Relaxed structures: Hg0.375Zn0.625S0.625Se0.375/Hg0.3125Zn0.6875Se on Hg0.3125Zn0.6875Se(110)

Each layer is strained to the substrate's lattice, and an alloy is one quasirandom cell.

Bulk Hg0.375Zn0.625S0.625Se0.375, strained in its (110) plane (6 Hg, 10 S, 6 Se and 10 Zn atoms), relaxed in r2SCAN+rVV10:
32
Lattice="8.2137 0 0 0 11.616 0 0 0 7.8363" pbc="T T T"
Hg 0.008 5.819 0.958
Hg 4.095 5.916 0.98
Se 2.215 10.044 0.977
S 5.997 10.029 0.975
Zn 4.186 11.515 0.965
S 2.079 4.3 1.065
S 6.13 4.316 1.071
Hg 8.158 11.41 1.103
Se 4.118 1.408 2.939
Zn 2.09 2.875 2.915
Se 8.205 7.578 2.943
Zn 6.093 2.942 2.968
Zn 2.175 8.748 3.049
Zn 6.051 8.8 2.974
Se 8.186 1.571 3.084
S 4.13 7.429 3.067
Se 2.213 4.448 4.816
S 5.985 4.445 4.795
Zn 8.204 11.424 4.842
Hg 8.15 5.802 4.92
Zn 4.18 5.952 4.879
S 2.073 10.191 4.895
S 6.14 10.179 4.887
Zn 4.116 11.481 4.903
S 4.125 7.411 6.721
Zn 2.073 8.699 6.747
S 4.145 1.153 6.847
Se 8.188 1.293 6.763
Hg 6.062 2.858 6.81
S 8.197 7.542 6.849
Zn 6.136 8.755 6.811
Hg 2.16 2.756 6.862

Bulk Hg0.3125Zn0.6875Se, strained in its (110) plane (5 Hg, 16 Se and 11 Zn atoms), relaxed in r2SCAN+rVV10:
32
Lattice="8.2137 0 0 0 11.616 0 0 0 8.2006" pbc="T T T"
Se 2.053 10.049 0.903
Se 6.144 4.371 1.008
Zn 4.14 5.803 1.006
Zn 8.177 5.806 1.005
Se 6.147 9.897 1.029
Hg 4.153 0.037 1.063
Se 2.062 4.502 1.142
Hg 8.151 11.614 1.059
Se 0.002 1.696 3.085
Zn 2.079 3.009 3.097
Zn 6.14 3.016 3.093
Se 4.236 7.11 3.074
Se 8.078 7.138 3.081
Hg 2.061 8.602 3.107
Zn 6.138 8.612 3.097
Se 4.111 1.586 3.204
Se 2.056 4.529 5.012
Se 6.158 4.405 5.137
Zn 4.141 5.807 5.138
Zn 8.18 5.812 5.139
Se 6.03 10.011 5.11
Zn 4.149 11.614 5.109
Hg 8.162 11.575 5.1
Se 2.177 10.16 5.245
Se 4.261 1.479 7.051
Zn 2.074 8.604 7.148
Zn 6.14 8.593 7.147
Se 8.091 1.598 7.171
Hg 2.105 2.995 7.167
Zn 6.143 3.023 7.154
Se 0.003 7.226 7.158
Se 4.104 7.193 7.169

A superlattice of the two layers (22 Hg, 20 S, 44 Se and 42 Zn atoms), relaxed in r2SCAN:
128
Lattice="8.2137 0 0 0 11.616 0 0 0 32.0737" pbc="T T T"
Hg 8.185 5.745 0.93
S 6.016 10.027 0.94
S 6.127 4.197 0.992
Se 2.203 10.076 0.96
Zn 4.2 11.524 0.954
Hg 8.154 11.462 1.035
S 2.065 4.272 1.117
Hg 4.113 5.81 1.057
Zn 2.089 2.826 2.941
Zn 6.106 2.897 2.946
Se 8.212 7.546 2.881
Zn 6.072 8.785 2.948
Se 4.125 1.37 2.951
Zn 2.179 8.734 3.014
Se 8.192 1.529 3.1
S 4.142 7.417 3.065
S 5.998 4.425 4.749
Se 2.225 4.423 4.818
Zn 8.209 11.388 4.847
Hg 8.168 5.789 4.889
Zn 4.188 5.932 4.884
S 2.077 10.147 4.884
S 6.149 10.139 4.877
Zn 4.125 11.441 4.903
S 4.13 7.371 6.734
Zn 2.077 8.663 6.736
S 4.156 1.127 6.832
Se 8.192 1.254 6.765
Hg 6.08 2.84 6.77
S 8.201 7.499 6.84
Zn 6.14 8.717 6.799
Hg 2.16 2.72 6.853
Hg 0.015 5.802 8.817
Hg 4.097 5.874 8.844
Se 2.224 10.008 8.803
S 6.001 9.995 8.802
Zn 4.192 11.491 8.785
S 2.077 4.259 8.892
S 6.14 4.279 8.88
Hg 8.167 11.369 8.946
Zn 2.091 2.819 10.735
Se 4.127 1.359 10.759
Zn 6.1 2.903 10.778
Se 8.21 7.557 10.803
Zn 6.06 8.785 10.809
Se 8.188 1.514 10.93
S 4.138 7.412 10.924
Zn 2.181 8.727 10.884
Se 2.218 4.444 12.581
S 5.995 4.446 12.562
Zn 4.182 5.929 12.733
Zn 0.002 11.387 12.722
Hg 8.162 5.776 12.787
S 2.08 10.127 12.761
S 6.148 10.116 12.765
Zn 4.121 11.45 12.752
S 4.129 1.278 14.569
Se 8.192 1.328 14.586
Hg 6.087 2.916 14.613
Zn 2.072 8.6 14.594
Zn 6.148 8.618 14.632
Hg 2.124 2.85 14.693
S 4.122 7.285 14.662
S 8.208 7.374 14.821
Zn 4.12 5.919 16.595
Se 2.075 10.012 16.587
Se 2.059 4.549 16.746
Se 6.146 4.501 16.737
Zn 8.19 5.93 16.679
Se 6.121 9.9 16.742
Hg 4.136 0.035 16.796
Hg 8.161 11.554 16.821
Se 0.001 1.75 18.732
Zn 2.073 3.094 18.731
Se 4.227 7.119 18.745
Zn 6.138 3.079 18.763
Se 8.082 7.175 18.802
Hg 2.069 8.623 18.82
Zn 6.125 8.621 18.805
Se 4.104 1.649 18.869
Se 2.05 4.548 20.693
Hg 8.155 0.008 20.754
Zn 4.144 0.051 20.777
Se 6.156 4.424 20.834
Zn 4.137 5.819 20.808
Zn 8.177 5.829 20.829
Se 6.022 10.057 20.789
Se 2.173 10.211 20.928
Se 4.255 1.499 22.745
Se 8.083 1.62 22.845
Hg 2.098 3.005 22.847
Zn 6.135 3.04 22.845
Se 4.101 7.221 22.834
Se 8.211 7.26 22.835
Zn 2.075 8.637 22.825
Zn 6.134 8.63 22.821
Se 2.046 10.069 24.791
Hg 8.143 0.02 24.933
Se 6.137 4.394 24.894
Zn 4.135 5.824 24.871
Zn 8.168 5.825 24.865
Se 6.132 9.93 24.903
Hg 4.132 0.069 24.975
Se 2.057 4.528 25.016
Se 0.001 1.747 26.936
Se 4.227 7.123 26.936
Se 8.068 7.145 26.933
Zn 2.074 3.068 26.994
Zn 6.136 3.055 26.994
Hg 2.048 8.612 26.995
Zn 6.131 8.625 26.955
Se 4.102 1.637 27.103
Hg 8.143 0.019 28.94
Se 6.021 10.068 28.935
Zn 4.145 0.041 28.992
Se 2.048 4.535 28.953
Zn 4.145 5.815 28.99
Zn 8.16 5.833 28.99
Se 6.15 4.391 29.076
Se 2.163 10.223 29.089
Se 4.114 7.304 30.936
Se 8.197 7.393 30.886
Se 4.277 1.353 31.047
Hg 2.139 2.893 31.038
Zn 2.084 8.697 31.01
Zn 6.12 8.746 31.035
Se 8.09 1.551 31.08
Zn 6.127 2.966 31.091
